Relaxed structures from a DFT study of an O vacancy near the interface of orthorhombic Hf0.5Zr0.5O2(100) on amorphous SiO2

They can include metastable forms and reference structures, such as a clean host or a free molecule. Learned potentials proposed many of the starting structures, and made any amorphous part.

A periodic cell (Hf50O347Si74Zr50, charge +1, net moment 1 μB), relaxed in HSE06:
521
Lattice="11.3553 11.343 0 -11.2586 11.343 0 0 0 25.8547" pbc="T T T"
O -1.564 19.322 0.024
O 2.88 6.022 0.076
O -1.603 7.995 0.057
O -0.072 10.224 0.111
O -0.034 21.592 0.058
O -6.342 7.652 0.239
O 4.979 7.657 0.237
O -4.031 8.856 0.246
O -4.51 12.411 0.175
O 6.805 12.424 0.185
O 2.933 17.348 0.164
O 0.392 6.819 0.26
O 7.288 8.858 0.269
O -1.942 13.237 0.304
O 9.377 13.248 0.285
O 0.405 18.129 0.318
O -8.828 10.947 0.377
O 2.485 10.953 0.431
O -6.361 15.492 0.401
O 4.952 15.485 0.41
Zr -8.849 13.198 0.949
Zr -2.185 4.15 0.956
Hf 1.114 5.02 0.972
Zr 2.462 13.186 0.98
Zr -2.139 15.47 0.973
Hf 1.147 16.331 0.981
Hf -7.74 9.307 1.072
Hf 3.6 9.33 1.101
Zr 0.039 19.932 1.214
Zr 4.639 5.856 1.28
Zr 0.001 8.564 1.266
Zr -4.473 10.694 1.29
Zr 6.847 10.704 1.288
Zr 4.695 17.19 1.306
Hf -3.092 7.409 1.413
Hf 10.517 11.948 1.435
Hf -5.352 14.137 1.365
Hf 5.965 14.137 1.371
Hf -3.031 18.739 1.412
Hf -0.801 11.944 1.464
O -0.387 3.752 1.844
O -2.517 10.757 1.765
O 8.799 10.758 1.752
O -7.023 12.973 1.783
O 4.293 12.969 1.795
O -4.719 6.212 1.88
O 1.896 8.475 1.883
O -0.344 15.063 1.863
O -4.676 17.55 1.875
O 1.913 19.812 1.891
O 2.012 3.404 2.447
O -5.995 10.099 2.405
O 5.325 10.095 2.406
O -3.582 14.676 2.44
O 7.739 14.681 2.432
O 0.929 1.097 2.453
O 0.983 12.436 2.475
O 2.065 14.752 2.458
O -2.423 5.622 2.588
O 3.143 5.589 2.592
O -1.427 7.94 2.589
O -2.376 16.958 2.6
O -1.354 19.276 2.57
O -7.15 7.921 2.666
O 4.174 7.908 2.672
O -0.283 10.234 2.722
O -4.791 12.375 2.75
O 3.242 16.933 2.656
O -0.23 21.579 2.695
O 6.527 12.374 2.751
O 0.679 6.222 2.901
O 0.751 17.506 2.935
O -3.832 8.717 2.955
O 7.491 8.7 2.967
O -8.293 10.751 3.03
O -5.982 15.418 2.992
O 5.341 15.402 3.005
O -1.51 1.646 3.095
O 3.028 10.744 3.051
O -1.466 12.983 3.116
Zr 0.25 2.854 3.614
Zr 2.432 7.344 3.623
Zr -6.672 11.861 3.618
Zr 4.65 11.865 3.632
Zr 0.305 14.197 3.634
Zr 2.472 18.679 3.624
Zr -4.251 5.124 3.659
Zr -2.046 9.704 3.745
Zr 9.271 9.699 3.732
Zr -4.205 16.469 3.658
Hf 3.422 4.09 3.999
Hf -1.012 6.313 4.029
Hf -5.659 8.602 3.969
Hf 5.663 8.598 3.975
Hf -10.05 10.888 3.985
Hf 1.263 10.89 3.999
Hf -3.315 13.166 4.03
Hf 8.004 13.166 4.023
Hf 3.479 15.431 4.026
Hf -0.954 17.65 4.029
O -0.951 4.261 4.522
O -5.468 6.548 4.479
O 5.843 6.548 4.483
O 1.264 8.804 4.505
O -3.199 11.12 4.54
O 8.115 11.116 4.532
O 3.566 13.344 4.474
O -7.742 13.353 4.462
O -0.905 15.598 4.535
O 1.311 20.148 4.508
O 0.517 1.291 5.024
O -6.235 10.356 5.028
O 5.078 10.351 5.032
O 0.564 12.632 5.038
O 2.767 5.822 5.088
O -1.732 8.103 5.07
O -3.958 14.914 5.061
O 7.355 14.91 5.058
O 2.809 17.167 5.12
O -1.679 19.444 5.061
O 1.684 3.561 5.226
O -2.829 5.833 5.225
O 1.737 14.899 5.24
O -2.778 17.175 5.229
O -7.353 8.088 5.267
O 3.957 8.087 5.271
O -0.582 10.382 5.288
O -5.058 12.648 5.347
O 6.25 12.645 5.342
O -0.533 21.727 5.275
O 0.204 6.547 5.705
O -4.328 8.837 5.665
O 6.982 8.835 5.67
O -8.818 11.107 5.709
O 2.488 11.102 5.722
O 9.235 13.383 5.748
O -6.568 15.618 5.702
O 4.746 15.619 5.712
O 0.247 17.887 5.716
O -2.079 13.382 5.758
Zr -2.196 4.09 6.301
Zr 4.582 6.346 6.283
Zr 0.08 8.638 6.279
Zr -4.45 10.899 6.293
Zr 6.863 10.898 6.292
Zr 2.361 13.15 6.295
Zr -8.947 13.155 6.28
Zr -2.147 15.432 6.307
Zr 4.626 17.696 6.287
Zr 0.13 19.981 6.275
Hf 1.365 5.142 6.65
Hf -3.186 7.438 6.599
Hf -7.655 9.691 6.614
Hf 3.658 9.687 6.619
Hf -0.893 11.985 6.62
Hf 10.419 11.984 6.611
Hf -3.132 18.777 6.598
Hf -5.403 14.236 6.664
Hf 5.908 14.231 6.666
Hf 1.414 16.486 6.662
O -4.879 6.255 7.114
O 1.925 8.587 7.14
O -4.83 17.597 7.117
O 1.975 19.925 7.137
O -0.359 4.002 7.171
O -2.63 10.856 7.188
O 8.682 10.855 7.182
O -7.125 13.11 7.192
O 4.186 13.106 7.197
O -0.312 15.344 7.182
O 0.83 1.147 7.59
O -1.41 7.968 7.645
O 0.876 12.487 7.597
O -1.36 19.31 7.643
O 3.141 5.679 7.671
O -5.9 10.249 7.65
O 5.412 10.248 7.653
O -3.632 14.792 7.721
O 7.676 14.791 7.714
O 3.196 17.017 7.69
O -2.533 5.703 7.844
O -0.273 10.229 7.836
O -0.221 21.573 7.826
O 1.989 3.41 7.933
O -7.034 7.995 7.868
O 4.272 7.995 7.875
O 2.038 14.749 7.944
O -2.483 17.045 7.85
O -4.738 12.519 7.987
O 6.573 12.516 7.982
O 0.759 6.288 8.332
O -3.783 8.589 8.322
O 7.526 8.588 8.323
O 0.811 17.63 8.34
O -1.529 1.777 8.415
O -8.234 10.839 8.368
O 3.076 10.84 8.373
O -1.481 13.119 8.425
O -6.012 15.328 8.413
O 5.296 15.322 8.418
Zr 0.183 2.894 8.946
Zr -4.365 5.232 8.912
Zr 2.503 7.44 8.877
Zr -2.08 9.749 8.889
Zr 9.231 9.747 8.885
Zr -4.311 16.574 8.917
Zr 2.554 18.786 8.881
Zr -6.514 11.993 8.96
Zr 4.799 11.992 8.963
Zr 0.233 14.236 8.955
Hf -10.082 10.833 9.145
Hf 1.228 10.829 9.148
Hf -1.094 6.432 9.18
Hf -1.041 17.771 9.186
Hf 3.43 4.041 9.347
Hf -5.6 8.718 9.287
Hf 5.711 8.716 9.289
Hf 7.988 13.279 9.348
Hf -3.323 13.283 9.353
Hf 3.477 15.393 9.352
O -5.599 6.625 9.683
O 5.715 6.627 9.688
O 1.223 8.778 9.662
O 1.269 20.124 9.653
O -0.979 4.372 9.829
O -0.926 15.71 9.843
O -2.991 11.295 9.981
O 8.312 11.29 9.974
O -7.715 13.322 9.996
O 3.601 13.326 10.003
O 0.644 1.227 10.1
O 0.703 12.568 10.1
O 2.742 5.833 10.241
O -1.7 8.17 10.236
O -6.128 10.483 10.24
O 5.176 10.478 10.244
O -1.648 19.51 10.231
O 2.784 17.182 10.256
O -2.886 5.985 10.402
O -0.582 10.389 10.37
O -3.942 15.063 10.413
O 7.359 15.059 10.401
O -2.832 17.325 10.408
O -0.536 21.733 10.36
O -7.409 8.216 10.544
O 1.611 3.549 10.619
O 3.897 8.21 10.556
O -5.052 12.812 10.636
O 6.253 12.804 10.629
O 1.661 14.895 10.634
O -4.277 8.975 10.941
O 7.031 8.97 10.943
O 0.018 6.575 11.007
O -6.582 15.659 11.04
O 4.719 15.668 11.046
O 0.066 17.908 11.016
O -2.14 2.226 11.136
O -9.034 10.858 11.116
O 2.28 10.854 11.118
O -2.089 13.57 11.145
Zr 4.469 6.411 11.441
Zr 0.131 8.679 11.447
Zr 4.506 17.765 11.442
Zr 0.182 20.021 11.441
Zr -2.263 4.288 11.49
Zr -9.081 12.901 11.512
Zr 2.233 12.901 11.511
Zr -2.203 15.631 11.503
Zr -4.564 10.979 11.682
Zr 6.746 10.973 11.683
Hf -1.278 11.767 11.665
Hf 10.034 11.766 11.662
Hf 1.228 5.267 11.831
Hf -3.071 7.575 11.834
Hf -3.017 18.913 11.835
Hf 1.282 16.616 11.861
O -4.919 6.416 12.145
Hf -5.34 14.402 12.107
Hf 5.948 14.392 12.094
O 6.394 6.387 12.155
O 1.813 8.264 12.307
Hf -7.957 9.516 12.315
Hf 3.356 9.511 12.306
O 1.868 19.6 12.29
O -0.443 3.996 12.513
O 0.268 1.493 12.605
O -2.851 11.138 12.599
O 8.459 11.139 12.594
O 0.328 12.833 12.594
O -0.396 15.333 12.561
O 3.001 5.817 12.807
O 3.056 17.176 12.831
O -1.417 8.205 12.893
O -1.357 19.537 12.879
O -0.29 21.685 12.936
O -2.535 5.819 12.991
O -0.344 10.354 12.955
O -7.796 12.342 12.97
O 3.508 12.338 12.975
O -2.468 17.163 12.999
O -6.139 10.406 13.074
O 5.164 10.399 13.08
O -5.182 12.624 13.139
O 6.123 12.617 13.133
O 4.623 7.742 13.179
O -6.692 7.768 13.171
O -3.794 15.167 13.233
O 7.486 15.17 13.203
O 1.9 3.276 13.258
O 1.956 14.626 13.271
Si 0.286 2.88 13.41
Si 0.352 14.203 13.424
O -4.013 8.311 13.535
O 7.294 8.3 13.526
Si 6.116 7.249 13.567
Si -5.203 7.272 13.56
O -6.718 14.774 13.561
O 4.586 14.768 13.569
O 0.8 5.844 13.756
Si -6.473 11.855 13.779
Si 4.834 11.852 13.78
O 0.858 17.202 13.782
Si -0.979 9.304 14.023
Si -0.913 20.633 14.012
Si -3.526 5.169 14.121
Si -3.435 16.512 14.149
O -8.591 9.871 14.184
O 2.715 9.866 14.188
Si 2.277 6.112 14.295
Si 2.334 17.481 14.325
Si 3.172 3.51 14.365
Si 3.224 14.864 14.383
O -4.842 6.044 14.596
O -4.757 17.382 14.616
O 0.297 8.756 14.84
O 0.362 20.089 14.824
O -0.233 2.7 14.879
O -0.113 13.944 14.902
O 9.213 9.594 15.124
O 2.898 4.887 15.154
O 2.532 7.425 15.167
Si 1.884 8.906 15.156
O -2.096 9.644 15.151
O 2.956 16.243 15.17
O 2.582 18.797 15.203
Si 1.931 20.288 15.189
O -6.512 11.989 15.408
O 4.799 11.998 15.41
O -2.677 4.962 15.476
O -8.374 13.709 15.473
O 2.927 13.712 15.488
O -2.563 16.326 15.499
O -10.86 11.679 16.016
Si -0.197 1.813 16.225
O 0.462 11.588 16.177
Si -0.128 13.083 16.257
O -1.889 7.349 16.392
Si -7.15 13.158 16.362
Si 4.16 13.162 16.368
O -6.128 14.422 16.534
O 5.149 14.451 16.537
O -1.711 18.691 16.47
Si -2.14 8.933 16.617
O -1.692 12.944 16.62
O 9.611 12.969 16.642
Si -2.017 20.284 16.618
Si -1.96 5.766 16.689
O 1.808 9.439 16.713
Si -1.827 17.102 16.729
O 1.839 20.91 16.705
O -0.543 5.045 16.988
O -0.438 16.324 17.052
Si 0.559 10.327 17.19
Si 0.608 21.856 17.161
O 0.582 2.712 17.327
O 7.814 9.149 17.411
O -3.538 9.181 17.449
O -0.861 9.569 17.43
O 0.646 13.948 17.378
O 7.572 14.401 17.395
O -0.796 21.045 17.383
O -3.747 14.255 17.494
Si -5.204 14.853 17.785
Si 6.097 14.897 17.764
O 3.713 12.74 17.881
O -7.63 12.768 17.867
Si -2.454 13.449 17.944
Si 8.806 13.533 17.915
Si -0.215 3.896 18.091
O -2.693 5.584 18.102
Si -0.129 15.155 18.141
O -5.131 16.444 18.097
O 6.126 16.479 18.136
O -2.601 16.896 18.118
O -10.469 11.343 18.528
O -1.521 3.154 18.733
O 0.941 10.914 18.685
O 8.235 12.286 18.747
O -2.815 12.126 18.782
O -1.456 14.431 18.758
Si -4.294 8.906 18.889
Si 7.132 8.919 18.884
Si -4 5.803 18.988
Si -3.925 17.132 18.97
O -5.768 14.095 19.09
O 5.593 14.084 19.063
O 7.268 7.363 19.239
O -5.904 9.043 19.163
O 5.527 9.14 19.222
O 0.655 4.558 19.259
O -4.043 7.374 19.265
Si -7.1 13.222 19.347
Si 4.28 13.198 19.349
O 0.762 15.671 19.35
O 1.347 7.135 19.675
O 1.307 18.233 19.694
O 7.912 9.914 19.892
O -3.628 9.925 19.961
Si 8.553 11.388 20.043
O 0.57 20.698 20.045
Si 0.394 22.285 20.013
Si -2.703 11.222 20.097
O -6.677 11.897 20.138
Si 0.368 10.732 20.154
O 4.72 11.884 20.159
Si 1.181 5.613 20.316
O -1.194 10.629 20.295
O 10.124 11.301 20.263
O -3.861 5.073 20.411
O -8.262 8.71 20.418
O 3.322 14.007 20.396
O -8.052 14.078 20.365
O -3.833 16.399 20.395
Si 1.239 16.777 20.39
O 3.144 8.917 20.51
Si 1.645 8.397 20.618
Si -6.661 8.781 20.601
Si 1.558 19.569 20.572
Si 4.8 8.898 20.661
O 2.632 5.214 20.859
O 2.722 16.461 20.913
O -10.127 11.705 21.146
O 1.015 11.639 21.261
O -3.032 12.165 21.341
O 7.958 12.155 21.308
O 5.143 15.642 21.27
O -6.216 15.692 21.259
Si 3.502 3.969 21.411
O -6.131 7.448 21.356
O 5.213 7.512 21.373
Si 3.612 15.244 21.444
O 0.185 5.772 21.58
O -6.287 9.936 21.671
Si -6.569 11.51 21.706
Si 4.763 11.57 21.749
Si -4.688 15.935 21.677
Si 6.648 15.962 21.706
O 0.269 16.84 21.688
O 5.193 10.02 21.753
O 0.851 8.251 22.008
O 1.067 19.289 22.091
O -4.009 14.562 22.177
O 7.357 14.624 22.247
O 3.318 11.723 22.395
O -5.392 12.332 22.436
Si -3.922 12.975 22.406
O -7.921 11.84 22.473
Si 7.295 13.034 22.45
Si -9.514 11.977 22.599
O 5.76 12.534 22.563
Si 1.769 11.947 22.673
O -4.794 5.787 22.823
Si 0.392 6.831 22.793
O -4.737 17.106 22.801
Si 0.501 17.962 22.844
Si -5.838 7.029 22.897
Si 5.516 7.031 22.903
O 3.219 3.756 22.995
O 3.351 15.009 23.029
O 1.363 2.1 23.169
O 1.42 13.43 23.183
O 1.654 6.508 23.7
O 4.138 6.705 23.651
O -0.932 6.846 23.688
O -5.136 8.232 23.748
O -10.029 10.892 23.694
O 4.155 18.018 23.67
O -0.858 18.088 23.698
O 6.23 8.212 23.768
O 1.272 10.862 23.758
O -3.144 12.773 23.807
O 8.133 12.753 23.805
O 1.679 17.586 23.86
Si 2.447 2.882 24.133
Si 2.524 14.191 24.159
Si 2.874 7.033 24.646
Si 2.893 18.296 24.68
O 3.335 13.078 24.976
O -7.955 13.153 24.966
O 2.754 8.548 25.167
O 2.74 19.823 25.176
Si -1.108 6.477 25.288
Si -5.418 8.683 25.258
Si 5.914 8.686 25.267
Si -10.143 11.087 25.278
Si 1.166 11.07 25.344
Si -3.32 13.258 25.311
Si 7.993 13.264 25.306
Si -1.06 17.783 25.293
O 1.818 3.608 25.491
O -0.617 4.847 25.538
O 1.899 14.92 25.513
O -6.085 10.107 25.647
O 5.249 10.114 25.644
O -0.57 16.145 25.56
O -3.812 14.756 25.665
O 7.504 14.764 25.657
O 0.601 1.21 25.783
O -2.662 5.922 25.824
O 0.639 12.54 25.812
O -2.609 17.238 25.842
